Relaxed crystal structures

V2ReTc (Fm-3m), relaxed in r2SCAN:
{"group": "Fm-3m", "cell": {"a": 6.029}, "sites": [["V", "8c", 0.25, 0.25, 0.25], ["Tc", "4a", 0, 0, 0], ["Re", "4b", 0.5, 0.5, 0.5]]}

NbVTc2 (Fm-3m), relaxed in r2SCAN:
{"group": "Fm-3m", "cell": {"a": 6.19}, "sites": [["Tc", "8c", 0.25, 0.25, 0.25], ["V", "4a", 0, 0, 0], ["Nb", "4b", 0.5, 0.5, 0.5]]}

V2MoTc (Fm-3m), relaxed in r2SCAN:
{"group": "Fm-3m", "cell": {"a": 6.062}, "sites": [["V", "8c", 0.25, 0.25, 0.25], ["Tc", "4a", 0, 0, 0], ["Mo", "4b", 0.5, 0.5, 0.5]]}

V2WRe (Fm-3m), relaxed in r2SCAN:
{"group": "Fm-3m", "cell": {"a": 6.083}, "sites": [["V", "8c", 0.25, 0.25, 0.25], ["W", "4a", 0, 0, 0], ["Re", "4b", 0.5, 0.5, 0.5]]}

TiVRe2 (Fm-3m), relaxed in PBEsol:
{"group": "Fm-3m", "cell": {"a": 6.084}, "sites": [["Re", "8c", 0.25, 0.25, 0.25], ["V", "4a", 0, 0, 0], ["Ti", "4b", 0.5, 0.5, 0.5]]}

V3WRe (I4mm), relaxed in r2SCAN:
{"group": "I4mm", "cell": {"a": 3.03, "c": 15.149}, "sites": [["V", "2a", 0, 0, 0], ["V", "2a", 0, 0, 0.1973], ["W", "2a", 0, 0, 0.3967], ["Re", "2a", 0, 0, 0.5993], ["V", "2a", 0, 0, 0.7968]]}

TaVWRe (F-43m), relaxed in r2SCAN:
{"group": "F-43m", "cell": {"a": 6.26}, "sites": [["W", "4a", 0, 0, 0], ["Re", "4b", 0.5, 0.5, 0.5], ["V", "4c", 0.25, 0.25, 0.25], ["Ta", "4d", 0.75, 0.75, 0.75]]}

V2WRe (P4/mmm), relaxed in r2SCAN:
{"group": "P4/mmm", "cell": {"a": 3.041, "c": 6.096}, "sites": [["Re", "1a", 0, 0, 0], ["W", "1b", 0, 0, 0.5], ["V", "2h", 0.5, 0.5, 0.2464]]}

V2WRe (P42/mmc), relaxed in r2SCAN:
{"group": "P4_2/mmc", "cell": {"a": 4.829, "c": 4.974}, "sites": [["Re", "2c", 0, 0.5, 0], ["W", "2e", 0, 0, 0.25], ["V", "4k", 0.2515, 0.5, 0.5]]}
